Relaxed structures from a DFT study of interstitial Cu in Si (Fd-3m)

They can include metastable forms and reference structures, such as a clean host or a free molecule. Learned potentials proposed many of the starting structures, and made any amorphous part.

A periodic cell (CuSi256, charge +1), relaxed in HSE06:
257
Lattice="-10.8781 10.8781 10.8781 10.8781 -10.8781 10.8781 10.8781 10.8781 -10.8781" pbc="T T T"
Si 9.519 9.518 -9.519
Si 10.878 8.159 -8.159
Si 8.16 10.877 -8.157
Si 9.517 6.799 -6.801
Si 6.799 9.517 -6.8
Si 8.158 8.158 -5.441
Si 5.443 10.873 -5.434
Si 4.078 4.08 -4.079
Si 6.791 6.802 -4.086
Si 12.236 6.799 -4.085
Si 4.077 9.518 -4.078
Si 9.514 9.525 -4.086
Si 6.799 12.239 -4.078
Si 4.079 14.958 -4.074
Si 5.436 2.718 -2.72
Si 2.718 5.439 -2.72
Si 8.145 5.432 -2.732
Si 13.606 5.448 -2.725
Si 5.436 8.158 -2.719
Si 10.884 8.171 -2.732
Si 2.72 10.877 -2.717
Si 8.158 10.88 -2.719
Si 5.439 13.596 -2.717
Si 2.719 16.317 -2.715
Si 4.077 1.361 -1.358
Si 1.359 4.079 -1.36
Si 6.793 4.08 -1.36
Si 12.237 4.079 -1.383
Si 4.076 6.799 -1.36
Si 9.478 6.838 -1.399
Si 1.359 9.518 -1.359
Si 6.791 9.525 -1.363
Si 4.077 12.239 -1.358
Si 1.359 14.957 -1.357
Si 0 0 0.001
Si 5.436 -0.001 -0.001
Si 2.717 2.72 0
Si 8.152 2.71 -0.009
Si 13.642 2.675 -0.045
Si 0.001 5.439 0
Si 5.434 5.439 0
Si 10.833 5.484 -0.044
Si 2.718 8.159 0.001
Si 8.145 8.171 0.007
Si 0 10.878 0.001
Si 5.435 10.881 0.002
Si 2.719 13.598 0.002
Si 0 16.317 0.002
Si 4.078 -1.36 1.36
Si 12.237 1.336 1.36
Si 1.359 1.359 1.36
Si 6.793 1.36 1.361
Si 17.682 1.36 1.359
Si -1.357 4.079 1.36
Si 4.076 4.079 1.36
Si 9.494 4.079 1.36
Cu 12.238 4.079 1.359
Si 14.98 4.079 1.36
Si 1.359 6.799 1.36
Si 6.793 6.799 1.359
Si 12.237 6.822 1.36
Si -1.359 9.518 1.36
Si 4.078 9.518 1.359
Si 9.518 9.524 1.359
Si 1.359 12.238 1.36
Si 6.798 12.239 1.359
Si -1.361 14.957 1.36
Si 4.079 14.957 1.36
Si 1.359 17.677 1.36
Si 16.317 -2.722 2.721
Si 2.718 0 2.719
Si 8.145 -0.013 2.713
Si 13.606 -0.006 2.729
Si 0.001 2.72 2.72
Si 5.434 2.72 2.719
Si 16.322 2.71 2.729
Si -2.716 5.439 2.719
Si 2.717 5.439 2.719
Si 8.152 5.448 2.729
Si 0 8.159 2.719
Si 5.436 8.159 2.721
Si 10.868 8.164 2.729
Si -2.717 10.881 2.718
Si 2.718 10.878 2.719
Si 8.157 10.88 2.721
Si -0.001 13.598 2.718
Si 5.438 13.598 2.719
Si -2.72 16.317 2.719
Si 2.719 16.317 2.718
Si 10.833 2.675 2.764
Si 13.642 5.484 2.764
Si 9.517 -4.082 4.08
Si 1.359 -1.36 4.078
Si 6.791 -1.367 4.083
Si 12.236 -1.365 4.079
Si 9.478 1.32 4.119
Si -1.359 1.361 4.078
Si 4.076 1.359 4.08
Si 14.962 1.354 4.085
Si -4.075 4.08 4.079
Si 1.359 4.079 4.08
Si 6.793 4.078 4.079
Si 12.237 4.079 4.103
Si -1.358 6.799 4.08
Si 4.077 6.797 4.078
Si 9.512 6.804 4.085
Si -4.073 9.525 4.083
Si 1.36 9.518 4.078
Si 6.797 9.519 4.078
Si -1.359 12.239 4.078
Si 4.079 12.237 4.077
Si -4.08 14.958 4.078
Si 1.359 14.957 4.076
Si 4.077 17.675 4.078
Si 5.439 -5.438 5.437
Si 10.878 -5.44 5.439
Si 2.72 -2.719 5.437
Si 8.158 -2.722 5.439
Si 13.598 -2.722 5.44
Si 0.001 0.003 5.436
Si 5.436 0 5.439
Si -2.718 2.718 5.44
Si 2.718 2.72 5.439
Si 13.606 2.71 5.445
Si 0 5.438 5.439
Si 5.436 5.44 5.44
Si 10.868 5.448 5.445
Si -2.718 8.158 5.439
Si 2.717 8.156 5.436
Si 8.153 8.164 5.444
Si -5.44 10.88 5.439
Si -0.002 10.877 5.437
Si 5.438 10.879 5.437
Si -2.721 13.596 5.437
Si 2.718 13.598 5.435
Si 0 16.317 5.435
Si 10.884 -0.013 5.452
Si 8.145 2.726 5.452
Si -5.427 5.432 5.452
Si 9.519 -6.799 6.799
Si 6.799 -4.081 6.798
Si 12.237 -4.08 6.799
Si 4.077 -1.359 6.798
Si 9.514 -1.367 6.806
Si 1.359 1.361 6.799
Si 6.791 1.356 6.806
Si 12.236 1.36 6.804
Si -1.359 4.08 6.799
Si 4.078 4.079 6.799
Si 9.518 4.078 6.804
Si -4.073 6.802 6.806
Si 1.36 6.798 6.799
Si 6.797 6.797 6.8
Si 12.238 6.799 6.805
Si -6.796 9.525 6.806
Si -1.359 9.517 6.798
Si 4.082 9.511 6.792
Si 9.519 9.519 6.8
Si -4.081 12.239 6.798
Si 1.36 12.238 6.794
Si 6.805 12.234 6.792
Si -1.36 14.958 6.793
Si 4.079 14.956 6.794
Si 2.712 10.865 8.146
Si 5.451 13.604 8.146
Si 10.878 -8.158 8.159
Si 8.16 -5.438 8.158
Si 5.443 -2.715 8.154
Si 10.879 -2.723 8.162
Si 2.72 0.002 8.158
Si 8.158 0 8.161
Si 0 2.72 8.159
Si 5.435 2.721 8.162
Si 10.878 2.72 8.163
Si -2.717 5.437 8.162
Si 2.718 5.439 8.159
Si 8.157 5.44 8.161
Si -5.44 8.158 8.161
Si -0.002 8.156 8.158
Si 5.438 8.156 8.159
Si 10.876 8.159 8.161
Si -8.161 10.881 8.162
Si -2.725 10.873 8.154
Si 8.16 10.879 8.159
Si -0.01 13.588 8.153
Si 9.52 -9.519 9.518
Si 6.804 -6.8 9.519
Si 4.084 -4.074 9.513
Si 9.519 -4.081 9.52
Si 1.358 -1.354 9.519
Si 6.799 -1.359 9.52
Si -1.361 1.362 9.518
Si 4.077 1.361 9.52
Si 9.517 1.359 9.521
Si -4.08 4.08 9.52
Si 1.359 4.079 9.518
Si 6.798 4.079 9.519
Si -6.799 6.799 9.521
Si -1.359 6.798 9.52
Si 4.079 6.797 9.518
Si 9.519 6.797 9.52
Si -9.519 9.518 9.52
Si -4.081 9.518 9.52
Si 1.36 9.513 9.519
Si 6.805 9.511 9.515
Si -1.366 12.232 9.513
Si 4.118 12.198 9.479
Si 8.162 -8.158 10.879
Si 5.444 -5.43 10.869
Si 2.728 -2.714 10.869
Si 8.16 -2.719 10.877
Si 0 0.004 10.879
Si 5.439 0.002 10.877
Si -2.72 2.72 10.879
Si 2.719 2.721 10.879
Si 8.158 2.72 10.879
Si -5.44 5.439 10.879
Si 0 5.437 10.878
Si 5.439 5.439 10.879
Si -8.16 8.159 10.879
Si -2.721 8.156 10.877
Si 2.719 8.154 10.879
Si 8.161 8.156 10.88
Si -0.01 10.872 10.869
Si 5.451 10.865 10.885
Si 6.804 -4.079 12.239
Si 4.079 -1.354 12.239
Si 1.359 1.363 12.238
Si 6.798 1.361 12.239
Si -1.361 4.079 12.238
Si 4.079 4.079 12.238
Si -4.08 6.798 12.239
Si 1.359 6.796 12.238
Si 6.798 6.798 12.238
Si -1.36 9.513 12.239
Si 4.079 9.513 12.237
Si 5.451 -2.707 13.591
Si 2.719 0.004 13.598
Si -0.001 2.721 13.598
Si 5.439 2.72 13.597
Si -2.72 5.439 13.597
Si 2.719 5.437 13.598
Si -5.443 8.156 13.596
Si 0 8.154 13.597
Si 4.118 -4.04 14.998
Si 1.36 -1.354 14.958
Si -1.359 1.361 14.956
Si 4.079 1.362 14.958
Si -4.08 4.079 14.957
Si 1.359 4.079 14.958
Si 4.077 6.798 14.956
Si 2.712 -2.707 16.33
Si -0.002 0.002 16.318
Si -2.717 2.721 16.315
Si 2.718 2.72 16.318
Si 5.436 5.437 16.314
Si 1.36 1.361 17.677

A periodic cell (CuSi256, charge +1), relaxed in DD-r2SCAN (8.5% exact exchange):
257
Lattice="-10.8755 10.8755 10.8755 10.8755 -10.8755 10.8755 10.8755 10.8755 -10.8755" pbc="T T T"
Si 9.516 9.516 -9.516
Si 10.875 8.157 -8.157
Si 8.157 10.875 -8.155
Si 9.515 6.797 -6.799
Si 14.951 6.796 -6.798
Si 6.797 9.515 -6.798
Si 8.156 8.156 -5.439
Si 5.442 10.87 -5.432
Si 4.076 4.079 -4.078
Si 6.79 6.8 -4.084
Si 12.233 6.797 -4.083
Si 4.075 9.515 -4.077
Si 9.511 9.522 -4.084
Si 6.797 12.236 -4.077
Si 4.077 14.955 -4.073
Si 5.434 2.718 -2.719
Si 2.717 5.437 -2.719
Si 8.144 5.431 -2.73
Si 13.602 5.447 -2.723
Si 5.434 8.156 -2.718
Si 10.88 8.168 -2.73
Si 2.719 10.875 -2.716
Si 8.156 10.878 -2.718
Si 5.437 13.593 -2.716
Si 2.717 16.313 -2.714
Si 4.076 1.361 -1.358
Si 1.358 4.078 -1.359
Si 6.791 4.079 -1.359
Si 12.234 4.078 -1.38
Si 4.075 6.797 -1.359
Si 9.478 6.834 -1.396
Si 1.358 9.516 -1.358
Si 6.79 9.522 -1.362
Si 4.076 12.236 -1.358
Si 1.358 14.954 -1.356
Si -0.001 0 0.001
Si 5.434 -0.001 -0.001
Si 2.716 2.719 0.001
Si 8.151 2.71 -0.008
Si 13.634 2.678 -0.04
Si 0 5.438 0.001
Si 5.432 5.437 0.001
Si 10.834 5.478 -0.04
Si 2.717 8.157 0.001
Si 8.144 8.168 0.007
Si -0.001 10.875 0.001
Si 5.434 10.878 0.002
Si 2.718 13.594 0.002
Si -0.001 16.313 0.002
Si 4.076 -1.36 1.36
Si 12.234 1.338 1.36
Si 1.358 1.359 1.36
Si 6.791 1.36 1.361
Si 17.676 1.359 1.359
Si -1.358 4.078 1.36
Si 4.074 4.078 1.36
Si 9.494 4.078 1.36
Cu 12.235 4.077 1.359
Si 14.973 4.078 1.36
Si 1.358 6.797 1.36
Si 6.791 6.797 1.359
Si 12.233 6.818 1.36
Si -1.36 9.516 1.36
Si 4.076 9.516 1.359
Si 9.515 9.521 1.359
Si 1.358 12.235 1.36
Si 6.796 12.236 1.359
Si -1.361 14.954 1.36
Si 4.077 14.954 1.36
Si 1.358 17.673 1.36
Si 16.313 -2.721 2.721
Si 2.717 0 2.719
Si 8.144 -0.012 2.713
Si 13.602 -0.005 2.728
Si 0 2.719 2.719
Si 5.432 2.719 2.719
Si 16.317 2.71 2.728
Si -2.716 5.437 2.719
Si 2.716 5.438 2.719
Si 8.151 5.447 2.729
Si -0.001 8.157 2.719
Si 5.434 8.157 2.721
Si 10.865 8.161 2.729
Si -2.718 10.878 2.718
Si 2.717 10.875 2.719
Si 8.155 10.878 2.721
Si -0.001 13.594 2.718
Si 5.437 13.595 2.719
Si -2.72 16.313 2.719
Si 2.718 16.313 2.718
Si 10.834 2.678 2.76
Si 13.634 5.478 2.76
Si 9.514 -4.08 4.079
Si 14.951 -4.08 4.077
Si 1.358 -1.36 4.078
Si 6.79 -1.366 4.082
Si 12.233 -1.365 4.079
Si 9.478 1.323 4.115
Si -1.36 1.361 4.077
Si 4.075 1.359 4.079
Si 14.958 1.354 4.085
Si -4.075 4.079 4.079
Si 1.358 4.078 4.079
Si 6.791 4.077 4.079
Si 12.234 4.078 4.1
Si -1.359 6.797 4.079
Si 4.076 6.796 4.077
Si 9.509 6.803 4.085
Si -4.073 9.522 4.082
Si 1.359 9.516 4.078
Si 6.795 9.517 4.077
Si -1.359 12.236 4.078
Si 4.077 12.235 4.077
Si -4.08 14.954 4.078
Si 1.358 14.954 4.076
Si 5.437 -5.437 5.436
Si 10.875 -5.438 5.438
Si 2.719 -2.718 5.436
Si 8.156 -2.721 5.438
Si 13.594 -2.721 5.439
Si 0 0.002 5.436
Si 5.434 0 5.438
Si 10.881 -0.012 5.45
Si -2.718 2.717 5.439
Si 2.717 2.719 5.438
Si 8.144 2.725 5.45
Si 13.602 2.71 5.443
Si -5.427 5.431 5.45
Si -0.001 5.437 5.438
Si 5.434 5.439 5.439
Si 10.865 5.447 5.443
Si -2.718 8.156 5.438
Si 2.716 8.154 5.436
Si 8.15 8.162 5.443
Si -5.44 10.878 5.438
Si -0.003 10.875 5.436
Si 5.436 10.876 5.436
Si -2.721 13.593 5.436
Si 2.717 13.595 5.434
Si -0.001 16.313 5.434
Si 9.516 -6.798 6.798
Si 6.797 -4.08 6.797
Si 12.233 -4.079 6.798
Si 4.075 -1.359 6.797
Si 9.511 -1.366 6.804
Si 1.358 1.36 6.798
Si 6.79 1.356 6.804
Si 12.233 1.36 6.803
Si -1.36 4.079 6.798
Si 4.076 4.078 6.798
Si 9.515 4.077 6.803
Si -4.073 6.8 6.804
Si 1.359 6.796 6.798
Si 6.795 6.795 6.799
Si 12.235 6.797 6.803
Si -6.795 9.522 6.804
Si -1.359 9.515 6.797
Si 4.08 9.51 6.792
Si 9.516 9.517 6.799
Si -4.081 12.236 6.797
Si 1.359 12.235 6.793
Si 6.802 12.232 6.792
Si -1.361 14.955 6.793
Si 4.077 14.953 6.793
Si 2.711 10.864 8.146
Si 5.448 13.601 8.145
Si 10.875 -8.156 8.157
Si 8.157 -5.437 8.156
Si 5.442 -2.714 8.152
Si 10.876 -2.721 8.16
Si 2.719 0.002 8.156
Si 8.156 0 8.159
Si -0.001 2.719 8.157
Si 5.434 2.72 8.16
Si 10.875 2.719 8.161
Si -2.718 5.436 8.16
Si 2.717 5.437 8.157
Si 8.155 5.439 8.159
Si -5.44 8.156 8.159
Si -0.002 8.155 8.156
Si 5.436 8.154 8.158
Si 10.873 8.157 8.159
Si -8.159 10.878 8.16
Si -2.725 10.87 8.152
Si 8.157 10.876 8.158
Si -0.011 13.585 8.153
Si 9.517 -9.516 9.516
Si 6.801 -6.798 9.517
Si 4.083 -4.073 9.511
Si 9.516 -4.08 9.518
Si 1.357 -1.355 9.517
Si 6.797 -1.359 9.518
Si -1.361 1.361 9.516
Si 4.076 1.36 9.518
Si 9.515 1.359 9.519
Si -4.079 4.079 9.517
Si 1.358 4.078 9.516
Si 6.796 4.078 9.517
Si -6.798 6.797 9.519
Si -1.359 6.796 9.518
Si 4.077 6.795 9.516
Si 9.516 6.796 9.518
Si -9.517 9.516 9.517
Si -4.08 9.515 9.518
Si 1.359 9.511 9.517
Si 6.802 9.51 9.513
Si -1.367 12.229 9.511
Si 4.114 12.198 9.48
Si 8.159 -8.156 10.876
Si 5.441 -5.429 10.867
Si 2.727 -2.714 10.867
Si 8.157 -2.718 10.875
Si -0.001 0.004 10.876
Si 5.437 0.002 10.875
Si -2.72 2.719 10.876
Si 2.718 2.72 10.876
Si 8.155 2.719 10.876
Si -5.439 5.437 10.876
Si -0.001 5.436 10.876
Si 5.437 5.437 10.876
Si -8.158 8.157 10.876
Si -2.721 8.154 10.875
Si 2.717 8.152 10.876
Si 8.158 8.154 10.878
Si -0.01 10.871 10.867
Si 5.448 10.864 10.882
Si 6.801 -4.079 12.236
Si 4.077 -1.355 12.236
Si 1.358 1.362 12.235
Si 6.796 1.36 12.236
Si -1.361 4.078 12.235
Si 4.077 4.078 12.235
Si -4.08 6.796 12.236
Si 1.358 6.794 12.235
Si 6.796 6.796 12.235
Si -1.36 9.511 12.236
Si 4.077 9.511 12.235
Si 5.448 -2.707 13.589
Si 2.717 0.004 13.595
Si -0.001 2.72 13.595
Si 5.437 2.719 13.595
Si -2.72 5.437 13.595
Si 2.718 5.436 13.595
Si -5.442 8.154 13.593
Si -0.001 8.153 13.594
Si 4.114 -4.042 14.991
Si 1.359 -1.355 14.954
Si -1.359 1.36 14.953
Si 4.077 1.361 14.955
Si -4.08 4.078 14.954
Si 1.358 4.078 14.955
Si 2.711 -2.707 16.325
Si -0.003 0.002 16.315
Si -2.718 2.72 16.311
Si 2.717 2.719 16.314
Si 5.434 5.436 16.311
Si 1.359 1.36 17.673

A periodic cell (CuSi256, charge +1), relaxed in r2SCAN:
257
Lattice="-10.8885 10.8885 10.8885 10.8885 -10.8885 10.8885 10.8885 10.8885 -10.8885" pbc="T T T"
Si 9.527 9.527 -9.528
Si 10.888 8.166 -8.166
Si 8.168 10.888 -8.165
Si 9.527 6.805 -6.807
Si 6.805 9.527 -6.807
Si 8.166 8.166 -5.446
Si 5.449 10.883 -5.439
Si 4.082 4.083 -4.083
Si 6.799 6.809 -4.089
Si 12.248 6.805 -4.087
Si 4.081 9.527 -4.082
Si 9.523 9.533 -4.089
Si 6.805 12.251 -4.082
Si 4.082 14.972 -4.078
Si 5.442 2.721 -2.722
Si 2.721 5.444 -2.722
Si 8.154 5.438 -2.733
Si 13.619 5.453 -2.726
Si 5.441 8.166 -2.721
Si 10.894 8.177 -2.733
Si 2.723 10.888 -2.72
Si 8.166 10.891 -2.721
Si 5.444 13.609 -2.72
Si 2.721 16.332 -2.718
Si 4.082 1.362 -1.36
Si 1.36 4.083 -1.361
Si 6.8 4.084 -1.36
Si 12.249 4.083 -1.38
Si 4.081 6.805 -1.361
Si 9.49 6.841 -1.397
Si 1.36 9.527 -1.36
Si 6.799 9.533 -1.364
Si 4.081 12.251 -1.36
Si 1.36 14.972 -1.358
Si 0 0 0.001
Si 5.442 -0.001 -0.001
Si 2.72 2.722 0
Si 8.162 2.713 -0.009
Si 13.65 2.682 -0.039
Si 0.001 5.444 0
Si 5.44 5.444 0.001
Si 10.848 5.484 -0.039
Si 2.721 8.166 0.001
Si 8.154 8.178 0.007
Si 0 10.888 0.001
Si 5.441 10.891 0.002
Si 2.721 13.611 0.002
Si -0.001 16.332 0.002
Si 4.082 -1.361 1.362
Si 12.249 1.342 1.361
Si 1.36 1.36 1.361
Si 6.8 1.361 1.362
Si 17.698 1.361 1.36
Si -1.359 4.083 1.361
Si 4.08 4.083 1.361
Si 9.508 4.083 1.361
Cu 12.249 4.083 1.361
Si 14.99 4.083 1.361
Si 1.36 6.806 1.361
Si 6.8 6.805 1.36
Si 12.249 6.824 1.361
Si -1.361 9.527 1.362
Si 4.082 9.527 1.361
Si 9.527 9.532 1.36
Si 1.36 12.249 1.361
Si 6.805 12.25 1.361
Si -1.362 14.971 1.361
Si 4.083 14.972 1.361
Si 1.36 17.694 1.361
Si 16.333 -2.724 2.724
Si 2.721 0 2.722
Si 8.154 -0.011 2.716
Si 13.619 -0.004 2.731
Si 0.001 2.722 2.722
Si 5.44 2.722 2.722
Si 16.336 2.713 2.731
Si -2.719 5.444 2.722
Si 2.72 5.444 2.722
Si 8.162 5.453 2.731
Si 0 8.166 2.722
Si 5.442 8.167 2.724
Si 10.879 8.17 2.731
Si -2.72 10.891 2.721
Si 2.721 10.888 2.722
Si 8.165 10.89 2.724
Si -0.001 13.611 2.721
Si 5.444 13.611 2.722
Si -2.723 16.332 2.722
Si 2.721 16.332 2.721
Si 10.848 2.682 2.762
Si 13.65 5.484 2.762
Si 9.526 -4.085 4.084
Si 1.36 -1.361 4.083
Si 6.799 -1.367 4.087
Si 12.248 -1.366 4.083
Si 9.491 1.325 4.12
Si -1.361 1.362 4.082
Si 4.081 1.361 4.084
Si 14.977 1.355 4.089
Si -4.079 4.084 4.083
Si 1.36 4.083 4.084
Si 6.8 4.082 4.083
Si 12.249 4.083 4.103
Si -1.36 6.805 4.084
Si 4.081 6.804 4.082
Si 9.521 6.811 4.089
Si -4.078 9.533 4.087
Si 1.361 9.527 4.083
Si 6.804 9.528 4.082
Si 4.083 12.249 4.082
Si -1.36 12.251 4.082
Si -4.084 14.972 4.083
Si 1.36 14.971 4.081
Si 4.081 17.692 4.082
Si 5.444 -5.443 5.443
Si 10.888 -5.445 5.445
Si 2.723 -2.722 5.443
Si 8.166 -2.724 5.444
Si 13.611 -2.724 5.445
Si 0.001 0.002 5.442
Si 5.441 0 5.444
Si -2.721 2.721 5.445
Si 2.721 2.722 5.445
Si 13.619 2.713 5.448
Si 0 5.444 5.445
Si 5.442 5.445 5.445
Si 10.879 5.453 5.448
Si -2.721 8.166 5.444
Si 2.72 8.164 5.442
Si 8.161 8.171 5.45
Si -5.445 10.891 5.444
Si -0.002 10.888 5.443
Si 5.443 10.889 5.442
Si -2.723 13.609 5.443
Si 2.721 13.611 5.441
Si 0 16.332 5.441
Si 10.894 -0.011 5.456
Si 8.154 2.728 5.456
Si -5.434 5.438 5.456
Si 9.527 -6.806 6.806
Si 6.805 -4.085 6.805
Si 12.248 -4.084 6.805
Si 4.081 -1.361 6.805
Si 9.523 -1.367 6.811
Si 1.36 1.362 6.806
Si 6.799 1.357 6.811
Si 12.248 1.362 6.81
Si -1.361 4.083 6.805
Si 4.082 4.083 6.805
Si 9.527 4.082 6.81
Si -4.078 6.809 6.812
Si 1.361 6.804 6.806
Si 6.804 6.803 6.806
Si 12.25 6.805 6.81
Si -6.803 9.533 6.812
Si -1.36 9.527 6.805
Si 4.086 9.521 6.8
Si 9.528 9.528 6.806
Si 1.361 12.25 6.801
Si 6.811 12.246 6.8
Si -4.085 12.251 6.805
Si -1.361 14.972 6.801
Si 4.082 14.971 6.801
Si 10.888 -8.166 8.166
Si 8.167 -5.443 8.166
Si 5.449 -2.717 8.162
Si 10.889 -2.725 8.169
Si 2.723 0.002 8.166
Si 8.166 0 8.169
Si 0 2.722 8.166
Si 5.441 2.723 8.169
Si 10.888 2.722 8.17
Si -2.72 5.442 8.169
Si 2.721 5.444 8.166
Si 8.165 5.445 8.168
Si -5.445 8.166 8.169
Si -0.002 8.164 8.166
Si 5.443 8.164 8.167
Si 10.887 8.167 8.168
Si -8.169 10.891 8.169
Si -2.728 10.883 8.162
Si 2.715 10.877 8.155
Si 8.168 10.889 8.167
Si -0.01 13.602 8.163
Si 5.455 13.617 8.155
Si 9.529 -9.528 9.527
Si 6.809 -6.806 9.528
Si 4.088 -4.078 9.522
Si 9.528 -4.085 9.529
Si 1.359 -1.357 9.528
Si 6.805 -1.361 9.529
Si -1.362 1.363 9.527
Si 4.081 1.362 9.529
Si 9.526 1.361 9.53
Si -4.084 4.083 9.528
Si 1.36 4.083 9.527
Si 6.805 4.083 9.528
Si -6.806 6.805 9.53
Si -1.36 6.804 9.529
Si 4.083 6.803 9.527
Si 9.528 6.804 9.529
Si -9.528 9.527 9.528
Si -4.085 9.527 9.529
Si 1.361 9.523 9.528
Si 6.811 9.521 9.524
Si -1.367 12.244 9.522
Si 4.119 12.213 9.491
Si 8.17 -8.166 10.889
Si 5.447 -5.436 10.88
Si 2.73 -2.718 10.88
Si 8.167 -2.722 10.888
Si 0 0.004 10.889
Si 5.444 0.002 10.888
Si -2.723 2.722 10.889
Si 2.721 2.723 10.889
Si 8.165 2.722 10.889
Si -5.445 5.444 10.889
Si -0.001 5.443 10.889
Si 5.444 5.444 10.889
Si -8.167 8.166 10.889
Si -2.723 8.164 10.888
Si 2.721 8.162 10.889
Si 8.168 8.164 10.89
Si -0.009 10.884 10.88
Si 5.455 10.877 10.895
Si 1.36 1.364 12.25
Si -1.362 4.083 12.25
Si 4.083 4.083 12.25
Si 1.36 6.802 12.25
Si 6.805 6.804 12.249
Si 4.082 9.523 12.249
Si 6.809 -4.084 12.251
Si 4.082 -1.357 12.251
Si 6.805 1.362 12.25
Si -4.084 6.804 12.25
Si -1.361 9.523 12.251
Si 5.455 -2.711 13.605
Si 2.721 0.004 13.61
Si -0.001 2.723 13.611
Si 5.444 2.722 13.611
Si -2.723 5.444 13.611
Si 2.721 5.443 13.611
Si -5.447 8.164 13.609
Si 0 8.162 13.61
Si 4.119 -4.047 15.008
Si 1.361 -1.357 14.971
Si -1.36 1.362 14.971
Si 4.083 1.363 14.972
Si -4.084 4.083 14.971
Si 1.36 4.083 14.972
Si 4.081 6.804 14.971
Si 2.715 -2.711 16.344
Si -0.002 0.002 16.334
Si -2.72 2.724 16.331
Si 2.721 2.722 16.333
Si 5.441 5.442 16.331
Si 1.361 1.362 17.694
